Relaxed structures: P63/mmc Ti(0001) on P-6m2 WC(10-11)

6 cells of Ti(0001) on 4 of WC(10-11), with [11-20] along [1-210]; the film is strained by −0.5% and −0.9% in the plane and +0.5% along its normal. The learned potential PET-MAD placed the film on the substrate, for up to three pairs of terminations. DFT then relaxed up to 6 Å on each side of the interface, with the rest of the substrate held and the rest of the film rigid, and the same atoms of each slab alone.

The interface (C28Ti30W28), relaxed in r2SCAN+rVV10:
86
Lattice="2.9049 0 0 0 15.1547 0 0 0 35.84" pbc="T T F"
C 2.902 2.945 6.586
C 1.45 6.734 6.586
C 2.902 10.522 6.586
C 1.45 14.311 6.586
W 1.454 1.397 6.872
W 0.002 5.185 6.872
W 1.454 8.974 6.872
W 0.002 12.763 6.872
C 2.904 0.858 8.428
C 1.452 4.646 8.428
C 2.904 8.435 8.428
C 1.452 12.224 8.428
W 2.904 3.023 8.721
W 1.452 6.812 8.721
W 2.904 10.601 8.721
W 1.452 14.389 8.721
C 1.451 2.513 10.324
C 2.904 6.301 10.324
C 1.451 10.09 10.324
C 2.904 13.879 10.324
W 0 0.901 10.628
W 1.453 4.69 10.628
W 0 8.479 10.628
W 1.453 12.268 10.628
C 1.453 0.393 12.207
C 0 4.182 12.207
C 1.453 7.971 12.207
C 0 11.759 12.207
W 1.453 2.566 12.52
W 0 6.355 12.52
W 1.453 10.143 12.52
W 0 13.932 12.52
C 2.901 2.059 14.081
C 1.45 5.843 14.108
C 0.002 9.639 14.075
C 1.452 13.424 14.113
W 1.45 0.437 14.395
W 2.901 4.244 14.403
W 1.451 8.014 14.387
W 0 11.825 14.405
C 2.903 7.491 15.93
C 1.441 3.746 15.961
C 1.458 11.321 15.961
C 2.902 15.071 15.953
W 0.014 9.69 16.248
W 2.889 2.114 16.261
W 1.446 5.899 16.331
W 1.453 13.475 16.347
C 1.435 1.614 17.841
C 1.473 9.18 17.818
W 2.894 0.035 18.09
W 1.433 3.7 18.123
W 0.015 7.611 18.061
W 1.446 11.254 18.127
C 0.006 12.91 18.142
C 2.876 5.353 18.163
Ti 1.504 13.661 19.746
Ti 1.37 6.152 19.792
Ti 1.251 1.555 20.009
Ti 1.831 9.091 19.968
Ti 2.801 3.986 20.401
Ti 0.074 11.514 20.456
Ti 0.226 14.964 21.993
Ti 2.641 7.404 22.237
Ti 2.478 2.348 22.488
Ti 1.115 4.97 22.507
Ti 1.034 9.875 22.492
Ti 1.85 12.683 22.476
Ti 0.978 1.45 24.721
Ti 2.43 3.976 24.721
Ti 0.978 6.502 24.721
Ti 2.43 9.028 24.721
Ti 0.978 11.553 24.721
Ti 2.43 14.079 24.721
Ti 2.426 2.297 27.087
Ti 0.973 4.823 27.087
Ti 2.426 7.349 27.087
Ti 0.973 9.875 27.087
Ti 2.426 12.4 27.087
Ti 0.973 14.926 27.087
Ti 0.972 1.452 29.268
Ti 2.424 3.978 29.268
Ti 0.972 6.504 29.268
Ti 2.424 9.03 29.268
Ti 0.972 11.555 29.268
Ti 2.424 14.081 29.268

The strained slab of P63/mmc Ti(0001) alone (Ti30), relaxed in r2SCAN+rVV10:
30
Lattice="2.9049 0 0 0 15.1547 0 0 0 22.4" pbc="T T F"
Ti 0.751 1.394 6.669
Ti 2.2 3.92 6.67
Ti 0.746 6.446 6.67
Ti 2.198 8.97 6.667
Ti 0.748 11.499 6.67
Ti 2.206 14.021 6.669
Ti 2.205 2.236 8.833
Ti 0.751 4.762 8.833
Ti 2.201 7.288 8.833
Ti 0.747 9.813 8.831
Ti 2.2 12.339 8.834
Ti 0.753 14.865 8.832
Ti 0.751 1.376 11.202
Ti 2.203 3.902 11.202
Ti 0.751 6.428 11.202
Ti 2.203 8.954 11.202
Ti 0.751 11.479 11.202
Ti 2.203 14.005 11.202
Ti 2.199 2.223 13.569
Ti 0.746 4.749 13.569
Ti 2.199 7.275 13.569
Ti 0.746 9.801 13.569
Ti 2.199 12.326 13.569
Ti 0.746 14.852 13.569
Ti 0.745 1.378 15.749
Ti 2.197 3.904 15.749
Ti 0.745 6.43 15.749
Ti 2.197 8.955 15.749
Ti 0.745 11.481 15.749
Ti 2.197 14.007 15.749
